Relaxed structures from a DFT study of Al in place of Hf paired with a vacancy of O at the 180° domain wall on (100) in polar orthorhombic (Pca21) Hf0.5Zr0.5O2

They can include metastable forms and reference structures, such as a clean host or a free molecule. Learned potentials proposed many of the starting structures, and made any amorphous part.

The defect with the wall at one place (AlHf31O127Zr32, charge +1), relaxed in r2SCAN+rVV10:
191
Lattice="5.0629 5.039 0 -5.0629 5.039 0 0.1845 -0.3159 42.0486" pbc="T T T"
O -1.246 3.902 0.105
O 3.817 3.902 0.103
O 1.236 6.135 0.447
O -3.828 6.133 0.45
Hf -0.174 2.44 1.146
Hf -0.174 7.48 1.145
Zr -2.666 4.784 1.465
Zr 2.397 4.785 1.464
O -1.001 5.88 2.094
O 4.061 5.881 2.095
O 1.118 3.399 2.462
O 1.118 8.438 2.462
O -1.41 3.44 2.726
O -1.41 8.479 2.725
O -3.478 5.789 3.186
O 1.584 5.789 3.185
Hf -0.161 4.772 3.779
Hf -0.161 9.811 3.779
Zr 2.387 2.396 4.097
Zr 2.387 7.435 4.097
O -0.887 1.387 4.68
O -0.887 6.426 4.68
O 1.116 3.77 5.114
O 1.116 8.809 5.114
O -1.4 3.765 5.353
O 3.663 3.765 5.353
O -3.411 6.445 5.853
O 1.651 6.445 5.852
Hf -0.148 2.405 6.411
Hf -0.148 7.444 6.411
Zr -2.671 4.76 6.734
Zr 2.392 4.76 6.734
O -0.854 5.761 7.296
O 4.209 5.761 7.296
O 1.13 3.377 7.764
O 1.13 8.416 7.764
O -1.389 3.382 7.987
O -1.389 8.421 7.987
O -3.398 5.731 8.499
O 1.665 5.731 8.499
Hf -0.133 4.729 9.043
Hf -0.133 9.768 9.043
Zr 2.399 2.381 9.367
Zr 2.399 7.42 9.367
O -0.857 1.357 9.938
O -0.857 6.395 9.938
O 1.13 3.741 10.403
O 1.13 8.78 10.403
O -1.382 3.73 10.636
O 3.68 3.73 10.636
O -3.404 6.414 11.116
O 1.659 6.414 11.116
Hf -0.13 2.358 11.678
Hf -0.13 7.397 11.678
Zr -2.665 4.738 12.001
Zr 2.398 4.738 12.001
O -0.895 5.752 12.602
O 4.168 5.752 12.601
O 1.142 3.36 13.031
O 1.142 8.399 13.03
O -1.371 3.346 13.288
O -1.371 8.385 13.288
O -3.509 5.779 13.697
O 1.554 5.779 13.697
Hf -0.092 4.678 14.313
Hf -0.092 9.716 14.313
Zr 2.409 2.338 14.63
Zr 2.409 7.376 14.63
O -1.247 6.009 15.307
O 3.816 6.009 15.306
O -3.75 3.799 15.667
O 1.313 3.799 15.668
O -1.179 3.543 15.93
O -1.18 8.581 15.929
O 1.383 1.336 16.299
O 1.383 6.375 16.3
Zr -2.276 5.006 16.948
Zr 2.788 5.006 16.948
Hf 0.224 2.669 17.267
Hf 0.223 7.706 17.267
O -1.418 1.561 17.908
O -1.419 6.6 17.91
O -3.558 3.993 18.308
O 1.504 3.994 18.312
O -1.009 3.985 18.568
O 4.054 3.986 18.564
O 1.029 1.592 19.003
O 1.027 6.63 19.006
Zr -2.264 2.6 19.576
Zr 2.799 2.603 19.578
Hf -4.799 4.985 19.902
Hf 0.265 4.979 19.905
O -1.522 5.97 20.493
O 3.538 5.966 20.487
O -3.546 3.614 20.957
O 1.516 3.611 20.969
O -0.997 3.596 21.198
O -0.997 8.63 21.187
O 0.988 0.944 21.667
O 0.991 5.979 21.669
Zr -2.263 4.958 22.211
Zr 2.802 4.962 22.211
Hf 0.272 7.651 22.525
Hf 0.267 2.618 22.552
O -1.537 1.616 23.108
O -1.519 6.638 23.119
O -3.531 3.942 23.595
O 1.528 3.967 23.628
O 4.069 3.971 23.805
O -0.991 3.973 23.853
O 1.006 1.575 24.296
O 0.967 6.635 24.324
Zr 2.814 2.584 24.827
Zr -2.264 2.58 24.863
Hf -4.761 4.908 25.143
Hf 0.278 4.959 25.205
O 3.573 5.914 25.741
O -1.555 5.917 25.795
O -3.507 3.616 26.233
O 1.534 3.584 26.247
O -0.923 8.528 26.441
O -0.992 3.586 26.475
O 1 0.918 26.883
O 1.048 6.025 26.965
Zr 2.821 4.906 27.431
Zr -2.304 4.986 27.49
Al 0.243 7.556 27.504
Hf 0.215 2.553 27.746
O -1.498 1.541 28.388
O -1.129 6.574 28.398
O 1.392 3.904 28.869
O 1.269 8.329 28.867
O 3.907 4.046 29.044
O -1.158 3.912 29.079
O 1.312 1.264 29.328
Zr -2.155 7.542 29.996
Zr -2.236 2.493 30.141
Hf -4.753 4.799 30.3
Hf 0.202 4.726 30.44
O 3.706 5.9 30.927
O -1.42 5.894 30.979
O 1.564 3.49 31.444
O -3.456 3.585 31.43
O -0.934 3.503 31.635
O -0.919 8.527 31.591
O 1.206 6.082 31.667
O 1.056 0.852 32.061
Zr 2.904 4.859 32.636
Zr -2.245 4.925 32.714
Hf 0.362 2.483 33.023
Hf 0.368 7.564 32.972
O -1.452 1.508 33.504
O -1.398 6.564 33.519
O -3.468 3.849 34.044
O 1.611 3.881 34.012
O 4.167 3.879 34.204
O -0.918 3.853 34.25
O 1.104 6.457 34.579
O 1.126 1.457 34.681
Zr -2.173 2.479 35.302
Zr 2.914 2.509 35.307
Hf -4.692 4.84 35.631
Hf 0.364 4.833 35.615
O 3.645 5.838 36.134
O -1.419 5.852 36.137
O -3.449 3.467 36.644
O 1.617 3.475 36.643
O -0.896 3.485 36.884
O -0.894 8.524 36.875
O 1.115 0.826 37.301
O 1.127 5.886 37.265
Zr -2.166 4.849 37.942
Zr 2.892 4.853 37.942
Hf 0.379 2.468 38.255
Hf 0.382 7.506 38.257
O -1.367 1.459 38.793
O -1.363 6.497 38.794
O -3.433 3.81 39.27
O 1.627 3.811 39.266
O -0.898 3.841 39.534
O 4.165 3.843 39.529
O 1.227 1.359 39.879
O 1.228 6.392 39.868
Zr -2.183 2.467 40.573
Zr 2.881 2.469 40.571
Hf -4.67 4.811 40.888
Hf 0.392 4.809 40.889
O -1.009 1.122 41.524
O -1.008 6.162 41.523
O 1.47 3.346 41.889
O 1.469 8.384 41.889

The defect with the wall at one place (AlHf31O127Zr32, charge +1), relaxed in r2SCAN+rVV10:
191
Lattice="5.0629 5.039 0 -5.0629 5.039 0 0.1845 -0.3159 42.0486" pbc="T T T"
O -1.221 3.833 0.142
O 3.842 3.833 0.142
O -3.798 6.077 0.483
O 1.265 6.078 0.483
Hf -0.119 2.4 1.15
Hf -0.119 7.438 1.151
Zr -2.607 4.757 1.452
Zr 2.457 4.758 1.451
O -0.955 5.858 2.149
O 4.11 5.858 2.151
O 1.177 3.386 2.484
O 1.177 8.424 2.489
O -1.345 3.416 2.758
O -1.346 8.457 2.757
O -3.418 5.778 3.22
O 1.648 5.779 3.218
Hf -0.094 4.764 3.773
Hf -0.097 9.805 3.773
Zr -2.604 7.421 4.083
Zr 2.459 7.422 4.083
O -0.822 1.374 4.728
O -0.811 6.42 4.719
O 1.198 3.763 5.126
O 1.195 8.804 5.138
O -1.321 3.774 5.379
O 3.743 3.769 5.378
O -3.332 6.444 5.891
O 1.723 6.453 5.891
Hf -0.057 2.421 6.405
Hf -0.062 7.459 6.397
Zr -2.593 4.758 6.717
Zr 2.489 4.776 6.718
O -0.751 0.749 7.343
O -0.797 5.799 7.331
O 1.227 3.413 7.754
O 1.207 8.445 7.792
O -1.305 3.39 8.012
O -1.294 8.466 8.013
O 1.771 5.77 8.534
O -3.298 5.744 8.558
Hf -0.04 4.782 9.009
Hf -0.037 9.806 9.044
Zr -2.509 7.421 9.342
Zr 2.469 7.462 9.37
O -0.851 1.35 10.022
O -0.691 6.451 9.953
O 1.273 3.785 10.336
O 1.228 8.814 10.439
O -1.291 3.842 10.624
O -1.187 8.696 10.701
O -3.377 6.532 11.149
O 1.704 6.495 11.26
Al 0.069 7.325 11.486
Hf -0.048 2.549 11.648
Zr 2.616 4.77 11.784
Zr -2.694 4.82 11.932
O -0.915 0.983 12.61
O -0.766 6.07 12.571
O 1.079 3.817 12.981
O 1.019 8.449 13.044
O -1.446 3.607 13.228
O 3.506 3.775 13.398
O -3.432 5.901 13.713
Hf -0.315 4.955 14.254
Hf 4.855 4.976 14.296
Zr 2.332 2.605 14.582
Zr -2.739 2.773 14.656
O -0.994 1.614 15.165
O -0.961 6.644 15.171
O 1.029 4.011 15.574
O -4.011 4.028 15.704
O -1.508 4.012 15.806
O 3.599 3.958 15.907
O 1.518 6.571 16.102
O 1.566 1.655 16.362
Hf -0.213 2.629 16.902
Hf -0.228 7.665 16.913
Zr 2.32 4.97 17.216
Zr -2.767 5.024 17.282
O -0.93 0.961 17.771
O -0.938 5.989 17.777
O 1.06 3.615 18.246
O 1.061 8.629 18.263
O -1.457 3.626 18.444
O 3.6 3.626 18.476
O 1.591 6.006 18.91
O -3.471 5.975 18.996
Hf -0.198 4.98 19.53
Hf 4.848 4.974 19.548
Zr 2.342 2.633 19.878
Zr 2.339 7.671 19.866
O -0.903 1.627 20.4
O -0.896 6.668 20.397
O -3.983 4.019 20.888
O 1.086 4.025 20.877
O -1.434 4.002 21.082
O 3.628 3.998 21.097
O 1.629 1.661 21.614
O 1.625 6.687 21.591
Hf -0.176 2.657 22.169
Hf -0.172 7.692 22.171
Zr -2.7 5.002 22.494
Zr 2.363 5.003 22.499
O -0.882 0.977 23.036
O -0.881 6.012 23.035
O 1.102 3.628 23.512
O 1.105 8.664 23.513
O -1.411 3.646 23.731
O 3.653 3.647 23.735
O -3.425 5.995 24.218
O 1.635 6 24.214
Hf -0.15 5.007 24.799
Hf 4.914 5.008 24.8
Zr -2.679 2.63 25.126
Zr 2.384 2.627 25.125
O -0.902 1.624 25.689
O -0.902 6.663 25.69
O -3.929 4.013 26.136
O 1.134 4.013 26.134
O -1.377 4.02 26.382
O 3.686 4.02 26.384
O 1.55 1.585 26.792
O 1.551 6.623 26.791
Hf -0.092 2.693 27.428
Hf -0.092 7.731 27.428
Zr -2.655 5.025 27.751
Zr 2.408 5.025 27.751
O -1.239 1.346 28.387
O -1.239 6.384 28.388
O 1.325 3.549 28.767
O 1.325 8.588 28.768
O -1.167 3.809 29.024
O 3.896 3.809 29.024
O -3.666 6.016 29.392
O 1.397 6.016 29.392
Zr -2.248 2.335 30.065
Zr -2.248 7.374 30.065
Hf 0.254 4.67 30.384
Hf 0.254 9.709 30.384
O -1.39 5.775 30.991
O 3.673 5.775 30.991
O 1.537 3.337 31.405
O 1.537 8.375 31.405
O -0.974 3.352 31.66
O -0.974 8.391 31.661
O 1.068 0.7 32.085
O 1.068 5.739 32.085
Zr -2.225 4.729 32.693
Zr 2.837 4.729 32.693
Hf 0.309 2.346 33.011
Hf 0.309 7.385 33.011
O -1.469 6.393 33.573
O 3.594 6.393 33.573
O -3.496 3.711 34.05
O 1.567 3.711 34.05
O -0.946 3.72 34.289
O 4.117 3.72 34.289
O 1.057 1.333 34.734
O 1.057 6.371 34.734
Zr -2.205 2.356 35.325
Zr -2.205 7.395 35.325
Hf -4.728 4.705 35.639
Hf 0.335 4.705 35.639
O -1.446 5.72 36.196
O 3.617 5.72 36.196
O -3.47 3.363 36.688
O 1.593 3.363 36.688
O -0.924 3.357 36.935
O -0.924 8.396 36.935
O 1.093 0.71 37.351
O 1.093 5.749 37.351
Zr -2.182 4.746 37.956
Zr 2.88 4.746 37.956
Hf 0.371 2.365 38.268
Hf 0.371 7.404 38.268
O -1.367 1.345 38.863
O -1.367 6.384 38.862
O -3.443 3.707 39.31
O 1.62 3.707 39.309
O -0.903 3.745 39.58
O 4.16 3.745 39.58
O 1.226 1.274 39.931
O 1.226 6.313 39.93
Zr -2.178 2.367 40.588
Zr -2.178 7.406 40.587
Hf -4.669 4.724 40.891
Hf 0.393 4.724 40.89
O -0.995 1.043 41.599
O -0.995 6.083 41.598
O 1.493 3.294 41.924
O 1.493 8.332 41.925

The defect with the wall at one place (AlHf31O127Zr32, charge +1), relaxed in r2SCAN+rVV10:
191
Lattice="5.0629 5.039 0 -5.0629 5.039 0 0.1845 -0.3159 42.0486" pbc="T T T"
O -1.256 3.904 0.121
O 3.807 3.904 0.121
O -3.84 6.134 0.471
O 1.224 6.134 0.471
Hf -0.182 2.443 1.153
Hf -0.182 7.482 1.153
Zr -2.672 4.787 1.471
Zr 2.39 4.787 1.471
O -1.011 5.886 2.117
O 4.052 5.886 2.117
O 1.111 3.404 2.478
O 1.111 8.442 2.478
O -1.417 3.443 2.743
O -1.418 8.482 2.742
O -3.485 5.792 3.207
O 1.578 5.792 3.207
Hf -0.168 4.776 3.787
Hf -0.168 9.815 3.787
Zr 2.382 2.399 4.103
Zr 2.382 7.438 4.103
O -0.894 1.388 4.701
O -0.894 6.427 4.701
O 1.11 3.771 5.13
O 1.11 8.81 5.13
O -1.405 3.769 5.37
O 3.658 3.769 5.37
O -3.417 6.449 5.873
O 1.646 6.449 5.873
Hf -0.152 2.408 6.418
Hf -0.152 7.447 6.418
Zr -2.676 4.763 6.74
Zr 2.387 4.763 6.74
O -0.86 5.767 7.317
O 4.203 5.767 7.317
O 1.125 3.383 7.78
O 1.125 8.422 7.779
O -1.393 3.385 8.004
O -1.393 8.424 8.004
O -3.401 5.735 8.518
O 1.661 5.735 8.518
Hf -0.137 4.734 9.05
Hf -0.136 9.773 9.05
Zr 2.395 2.386 9.373
Zr 2.395 7.424 9.373
O -0.861 1.36 9.959
O -0.863 6.397 9.959
O 1.126 3.744 10.419
O 1.127 8.782 10.418
O -1.385 3.735 10.654
O 3.677 3.736 10.652
O -3.406 6.419 11.137
O 1.656 6.418 11.136
Hf -0.131 2.363 11.685
Hf -0.132 7.401 11.685
Zr -2.666 4.743 12.006
Zr 2.395 4.741 12.006
O -0.897 5.759 12.626
O 4.164 5.76 12.623
O 1.14 3.366 13.049
O 1.141 8.405 13.043
O -1.371 3.352 13.307
O -1.373 8.389 13.303
O -3.506 5.782 13.718
O 1.555 5.782 13.719
Hf -0.093 4.685 14.324
Hf -0.094 9.722 14.317
Zr 2.406 2.344 14.638
Zr 2.413 7.38 14.633
O -1.238 6.021 15.337
O 3.823 6.015 15.329
O -3.752 3.801 15.674
O 1.311 3.804 15.687
O -1.183 8.583 15.944
O -1.181 3.549 15.954
O 1.392 1.347 16.32
O 1.391 6.379 16.319
Zr -2.277 5.01 16.957
Zr 2.791 5.012 16.958
Hf 0.224 2.677 17.287
Hf 0.221 7.703 17.259
O -1.412 1.56 17.939
O -1.4 6.582 17.956
O -3.558 3.978 18.3
O 1.504 4.004 18.335
O -1.009 3.987 18.613
O 4.049 3.984 18.567
O 1.057 1.582 18.998
O 1.025 6.641 19.03
Zr -2.272 2.6 19.607
Zr 2.804 2.604 19.575
Hf -4.775 4.958 19.877
Hf 0.258 5.013 19.941
O 3.592 5.966 20.522
O -1.541 5.968 20.573
O -3.511 3.677 20.946
O 1.519 3.637 20.968
O -1.006 3.625 21.229
O -0.933 8.565 21.2
O 1.009 0.977 21.608
O 1.049 6.081 21.692
Zr 2.807 4.937 22.177
Zr -2.322 5.011 22.24
Al 0.215 7.583 22.263
Hf 0.192 2.585 22.485
O -1.506 1.567 23.145
O -1.121 6.592 23.169
O 1.369 3.936 23.606
O 1.258 8.372 23.598
O -1.181 3.941 23.828
O 3.885 4.072 23.794
O 1.301 1.286 24.067
Zr -2.176 7.571 24.745
Zr -2.256 2.523 24.89
Hf -4.773 4.833 25.045
Hf 0.178 4.762 25.18
O -1.445 5.923 25.732
O 3.686 5.931 25.674
O 1.542 3.526 26.187
O -3.479 3.618 26.174
O -0.94 8.556 26.335
O -0.954 3.533 26.376
O 1.182 6.117 26.411
O 1.033 0.885 26.81
Zr 2.883 4.889 27.38
Zr -2.263 4.955 27.459
Hf 0.344 7.598 27.72
Hf 0.339 2.517 27.768
O -1.484 1.548 28.243
O -1.43 6.603 28.26
O -3.49 3.884 28.795
O 1.59 3.915 28.761
O 4.147 3.917 28.941
O -0.938 3.892 28.985
O 1.067 6.496 29.337
O 1.086 1.498 29.439
Zr -2.193 2.514 30.042
Zr 2.891 2.542 30.047
Hf -4.718 4.872 30.381
Hf 0.338 4.866 30.365
O -1.467 5.868 30.864
O 3.596 5.853 30.861
O -3.473 3.49 31.399
O 1.593 3.498 31.398
O -0.919 3.506 31.604
O -0.917 8.545 31.596
O 1.064 5.894 32.05
O 1.054 0.836 32.083
Zr -2.187 4.864 32.676
Zr 2.872 4.866 32.676
Hf 0.345 2.513 33.004
Hf 0.347 7.552 33.006
O -1.467 1.523 33.495
O -1.462 6.56 33.496
O -3.46 3.873 34.033
O 1.6 3.876 34.029
O -0.916 3.865 34.244
O 4.146 3.867 34.239
O 1.06 1.489 34.71
O 1.063 6.522 34.701
Zr -2.181 2.493 35.312
Zr 2.881 2.493 35.311
Hf -4.707 4.845 35.631
Hf 0.355 4.844 35.632
O -1.447 5.84 36.143
O 3.615 5.838 36.143
O -3.455 3.478 36.66
O 1.609 3.479 36.661
O -0.906 3.485 36.895
O -0.906 8.523 36.894
O 1.096 0.826 37.321
O 1.097 5.867 37.318
Zr -2.181 4.851 37.95
Zr 2.883 4.851 37.949
Hf 0.368 2.472 38.265
Hf 0.368 7.512 38.264
O -1.381 1.463 38.809
O -1.381 6.502 38.809
O -3.445 3.813 39.286
O 1.618 3.813 39.286
O -0.909 3.846 39.549
O 4.154 3.847 39.548
O 1.212 1.364 39.901
O 1.212 6.403 39.9
Zr -2.193 2.469 40.58
Zr 2.87 2.469 40.58
Hf -4.681 4.812 40.897
Hf 0.382 4.812 40.897
O -1.022 1.123 41.545
O -1.022 6.162 41.545
O 1.46 3.349 41.906
O 1.46 8.388 41.906

The defect with the wall at one place (AlHf31O127Zr32, charge +1), relaxed in r2SCAN+rVV10:
191
Lattice="5.0629 5.039 0 -5.0629 5.039 0 0.1845 -0.3159 42.0486" pbc="T T T"
O -1.263 3.898 0.124
O 3.8 3.898 0.123
O -3.842 6.142 0.457
O 1.221 6.142 0.457
Hf -0.167 2.465 1.155
Hf -0.167 7.504 1.155
Zr -2.661 4.82 1.463
Zr 2.402 4.82 1.463
O -1.006 5.92 2.118
O 4.057 5.92 2.118
O 1.117 3.453 2.475
O 1.117 8.492 2.475
O -1.405 3.487 2.746
O -1.405 8.526 2.746
O -3.475 5.851 3.199
O 1.588 5.851 3.199
Hf -0.162 4.84 3.785
Hf 4.901 4.84 3.785
Zr 2.388 2.461 4.101
Zr 2.388 7.499 4.102
O -0.879 1.462 4.701
O -0.879 6.501 4.701
O 1.123 3.849 5.129
O 1.123 8.888 5.129
O -1.397 3.849 5.369
O 3.666 3.849 5.369
O -3.407 6.534 5.877
O 1.656 6.534 5.877
Hf -0.138 2.506 6.417
Hf -0.138 7.545 6.417
Zr -2.66 4.854 6.741
Zr 2.403 4.854 6.741
O -0.847 0.829 7.315
O -0.847 5.868 7.315
O 1.135 3.492 7.784
O 1.135 8.531 7.784
O -1.379 3.494 8.003
O -1.379 8.533 8.002
O -3.377 5.849 8.526
O 1.686 5.849 8.527
Hf -0.126 4.865 9.048
Hf 4.937 4.864 9.048
Zr 2.41 2.508 9.376
Zr 2.409 7.547 9.376
O -0.828 1.508 9.95
O -0.828 6.546 9.951
O -3.917 3.89 10.424
O 1.146 3.889 10.424
O -1.371 3.888 10.641
O 3.692 3.888 10.64
O -3.372 6.58 11.164
O 1.69 6.579 11.164
Hf -0.112 2.538 11.682
Hf -0.112 7.577 11.683
Zr -2.644 4.885 12.008
Zr 2.418 4.885 12.006
O -0.837 0.874 12.598
O -0.835 5.913 12.601
O 1.149 3.529 13.059
O 1.151 8.566 13.06
O -1.36 3.536 13.294
O 3.702 3.533 13.29
O -3.382 5.891 13.779
O 1.683 5.891 13.78
Hf -0.105 4.908 14.321
Hf 4.956 4.908 14.317
Zr 2.416 2.533 14.639
Zr 2.424 7.568 14.642
O -0.869 1.507 15.272
O -0.881 6.54 15.279
O -3.896 3.908 15.685
O 1.165 3.906 15.685
O 3.715 3.92 15.941
O -1.342 3.912 15.952
O 1.597 1.5 16.364
O 1.577 6.532 16.358
Hf -0.075 7.625 16.949
Hf -0.066 2.582 16.968
Zr -2.62 4.93 17.268
Zr 2.436 4.937 17.27
O -1.218 1.26 17.984
O -1.186 6.281 18.016
O 1.324 3.487 18.323
O 1.329 8.507 18.307
O -1.168 3.732 18.608
O 3.888 3.73 18.581
O -3.645 5.935 18.925
O 1.425 5.939 18.962
Zr -2.272 2.277 19.618
Zr -2.273 7.314 19.584
Hf 0.22 4.656 19.915
Hf 0.256 9.632 19.883
O -1.441 5.716 20.637
O 3.711 5.73 20.605
O 1.525 3.343 20.934
O 1.568 8.416 20.937
O -0.998 3.335 21.232
O -0.927 8.264 21.222
O -3.987 5.753 21.56
O 1.083 5.812 21.653
Zr -2.3 4.736 22.231
Zr 2.788 4.662 22.166
Al 0.208 7.263 22.283
Hf 0.17 2.249 22.477
O -1.056 6.283 23.245
O 3.543 6.324 23.177
O 1.319 3.652 23.57
O 1.219 8.092 23.609
O -1.233 3.678 23.829
O 3.838 3.811 23.804
O -3.76 6.046 24.037
Zr -2.222 7.337 24.759
Zr -2.301 2.283 24.91
Hf 0.255 9.631 25.039
Hf 0.125 4.561 25.131
O -1.477 5.709 25.749
O 3.681 5.709 25.683
O 1.511 3.341 26.159
O -3.506 3.422 26.181
O -0.975 8.339 26.337
O -0.984 3.333 26.366
O 1.16 5.929 26.369
O 1.017 0.702 26.791
Zr 2.853 4.697 27.37
Zr -2.286 4.765 27.46
Hf 0.309 2.327 27.749
Hf 0.32 7.404 27.714
O 3.546 6.406 28.233
O -1.452 6.417 28.265
O 1.555 3.734 28.744
O -3.525 3.704 28.792
O -0.944 8.78 28.935
O -0.966 3.715 28.982
O 1.052 6.316 29.327
O 1.063 1.325 29.428
Zr -2.224 2.353 30.036
Zr -2.204 7.421 30.039
Hf -4.747 4.71 30.375
Hf 0.307 4.702 30.36
O -1.489 5.717 30.861
O 3.575 5.702 30.855
O 1.568 3.354 31.391
O 1.567 8.384 31.396
O -0.948 3.361 31.603
O -0.946 8.399 31.593
O 1.036 5.756 32.041
O 1.026 0.698 32.075
Zr -2.209 4.738 32.671
Zr 2.85 4.74 32.669
Hf 0.322 2.381 32.998
Hf 0.326 7.421 33
O -1.491 1.399 33.492
O -1.486 6.437 33.494
O -3.486 3.757 34.028
O 1.575 3.76 34.021
O -0.937 3.751 34.242
O 4.126 3.752 34.237
O 1.044 1.379 34.706
O 1.047 6.411 34.697
Zr -2.207 2.397 35.308
Zr -2.207 7.436 35.306
Hf -4.731 4.745 35.628
Hf 0.331 4.744 35.629
O -1.463 5.752 36.142
O 3.6 5.751 36.141
O -3.473 3.395 36.657
O 1.59 3.396 36.657
O -0.929 3.402 36.896
O -0.929 8.441 36.894
O 1.074 0.75 37.318
O 1.074 5.791 37.315
Zr -2.196 4.787 37.947
Zr 2.867 4.787 37.946
Hf 0.353 2.406 38.261
Hf 0.353 7.445 38.261
O -1.397 1.399 38.817
O -1.397 6.438 38.817
O -3.466 3.763 39.28
O 1.597 3.763 39.279
O -0.924 3.792 39.551
O 4.139 3.793 39.55
O 1.201 1.324 39.898
O 1.201 6.362 39.897
Zr -2.213 2.431 40.585
Zr 2.85 2.432 40.584
Hf -4.704 4.786 40.891
Hf 0.359 4.786 40.891
O -1.026 1.111 41.558
O -1.026 6.15 41.558
O 1.456 3.351 41.903
O 1.456 8.39 41.903

The defect with the wall at one place (AlHf31O127Zr32, charge +1), relaxed in r2SCAN+rVV10:
191
Lattice="5.0629 5.039 0 -5.0629 5.039 0 0.1845 -0.3159 42.0486" pbc="T T T"
O -1.275 3.903 0.119
O 3.788 3.903 0.119
O -3.856 6.133 0.467
O 1.208 6.133 0.467
Hf -0.196 2.443 1.148
Hf -0.196 7.482 1.148
Zr -2.684 4.788 1.465
Zr 2.378 4.788 1.465
O -1.021 5.885 2.118
O 4.042 5.885 2.118
O 1.102 3.402 2.474
O 1.102 8.441 2.474
O -1.426 3.442 2.74
O -1.426 8.481 2.74
O -3.491 5.79 3.207
O 1.571 5.79 3.207
Hf -0.171 4.771 3.782
Hf -0.171 9.81 3.782
Zr 2.382 2.394 4.099
Zr 2.382 7.433 4.099
O -0.892 1.384 4.701
O -0.892 6.423 4.701
O 1.112 3.765 5.129
O 1.112 8.804 5.129
O -1.403 3.764 5.367
O 3.66 3.764 5.367
O -3.408 6.444 5.878
O 1.655 6.444 5.878
Hf -0.146 2.402 6.415
Hf -0.146 7.441 6.415
Zr -2.667 4.755 6.738
Zr 2.396 4.755 6.738
O -0.843 5.753 7.314
O 4.22 5.753 7.314
O 1.135 3.374 7.783
O 1.135 8.413 7.783
O -1.384 3.373 7.998
O -1.384 8.412 7.997
O -3.377 5.721 8.531
O 1.686 5.721 8.531
Hf -0.122 4.724 9.045
Hf -0.122 9.763 9.045
Zr 2.416 2.376 9.374
Zr 2.415 7.415 9.374
O -0.823 1.364 9.946
O -0.823 6.403 9.947
O 1.147 3.737 10.427
O 1.147 8.776 10.428
O -1.365 3.736 10.635
O 3.698 3.736 10.635
O -3.354 6.422 11.17
O 1.709 6.422 11.171
Hf -0.108 2.363 11.677
Hf -0.109 7.403 11.678
Zr -2.637 4.718 12.007
Zr 2.427 4.719 12.006
O -0.807 5.719 12.59
O 4.257 5.718 12.587
O 1.165 3.336 13.062
O 1.165 8.374 13.065
O -1.352 3.336 13.275
O -1.351 8.375 13.275
O -3.351 5.682 13.802
O 1.713 5.684 13.805
Hf -0.089 4.683 14.313
Hf -0.091 9.726 14.312
Zr 2.439 2.34 14.636
Zr 2.441 7.379 14.638
O -0.815 1.311 15.238
O -0.814 6.343 15.247
O 1.175 3.693 15.693
O 1.173 8.733 15.701
O -1.334 3.692 15.931
O 3.726 3.688 15.925
O -3.352 6.367 16.411
O 1.702 6.37 16.42
Hf -0.083 7.353 16.944
Hf -0.077 2.309 16.955
Zr -2.614 4.689 17.273
Zr 2.45 4.695 17.271
O -0.864 5.737 17.95
O 4.218 5.71 17.908
O 1.198 3.321 18.313
O 1.196 8.346 18.327
O -1.318 3.297 18.575
O -1.314 8.35 18.572
O -3.463 5.75 18.979
O 1.607 5.73 19.009
Hf -0.031 4.614 19.584
Hf -0.017 9.654 19.579
Zr -2.544 7.301 19.889
Zr 2.454 7.324 19.92
O 3.875 5.913 20.622
O -1.229 5.869 20.683
O 1.418 3.749 20.925
O -3.607 3.845 20.912
O -1.104 3.438 21.192
O -1.005 8.416 21.248
O 1.516 1.336 21.592
O 1.437 6.434 21.655
Zr -2.293 4.865 22.191
Zr 2.837 4.926 22.172
Al 0.24 7.593 22.381
Hf 0.24 2.583 22.5
O -1.361 1.473 23.22
O -0.662 6.438 23.492
O 1.355 8.551 23.544
O 1.371 4.023 23.555
O -1.163 3.882 23.773
O 3.918 3.963 23.759
O 1.264 1.356 24.088
Zr 2.828 2.576 24.804
Zr -2.25 2.552 24.892
Hf -4.813 4.879 25.036
Hf 0.073 4.944 25.057
O -1.613 5.918 25.746
O 3.591 5.91 25.668
O 1.496 3.576 26.137
O -3.536 3.622 26.15
O -0.995 3.583 26.322
O -0.99 8.573 26.339
O 1.078 6.138 26.434
O 0.939 0.893 26.809
Zr 2.805 4.903 27.377
Zr -2.325 4.952 27.461
Hf 0.269 2.556 27.726
Hf 0.279 7.614 27.723
O -1.565 1.588 28.211
O -1.498 6.616 28.252
O 1.516 3.927 28.746
O -3.563 3.899 28.794
O 4.069 3.937 28.94
O -1.005 3.913 28.966
O 1.005 6.512 29.343
O 1.008 1.521 29.423
Zr -2.254 2.526 30.03
Zr 2.818 2.549 30.034
Hf -4.782 4.89 30.369
Hf 0.274 4.879 30.357
O 3.532 5.868 30.85
O -1.532 5.878 30.854
O -3.533 3.504 31.391
O 1.532 3.513 31.389
O -0.978 3.516 31.595
O -0.978 8.558 31.59
O 1.003 5.903 32.046
O 0.997 0.85 32.072
Zr -2.245 4.874 32.666
Zr 2.814 4.877 32.666
Hf 0.29 2.526 32.995
Hf 0.292 7.565 32.995
O -1.518 1.531 33.486
O -1.515 6.568 33.488
O -3.512 3.882 34.027
O 1.549 3.883 34.023
O -0.968 3.874 34.238
O 4.095 3.876 34.236
O 1.011 1.498 34.702
O 1.014 6.531 34.694
Zr -2.229 2.499 35.303
Zr 2.834 2.498 35.302
Hf -4.752 4.851 35.623
Hf 0.31 4.851 35.624
O -1.489 5.847 36.139
O 3.573 5.847 36.138
O -3.497 3.485 36.655
O 1.567 3.486 36.655
O -0.947 3.49 36.892
O -0.947 8.529 36.891
O 1.058 0.832 37.314
O 1.059 5.872 37.312
Zr -2.219 4.857 37.943
Zr 2.844 4.857 37.942
Hf 0.334 2.478 38.257
Hf 0.334 7.518 38.257
O -1.41 1.464 38.807
O -1.41 6.503 38.807
O -3.475 3.812 39.282
O 1.588 3.812 39.282
O -0.939 3.848 39.548
O 4.124 3.849 39.547
O 1.185 1.365 39.895
O 1.185 6.403 39.895
Zr -2.218 2.466 40.575
Zr 2.845 2.466 40.575
Hf -4.704 4.811 40.891
Hf 0.358 4.811 40.891
O -1.043 1.123 41.546
O -1.043 6.162 41.546
O 1.439 3.35 41.903
O 1.439 8.389 41.903
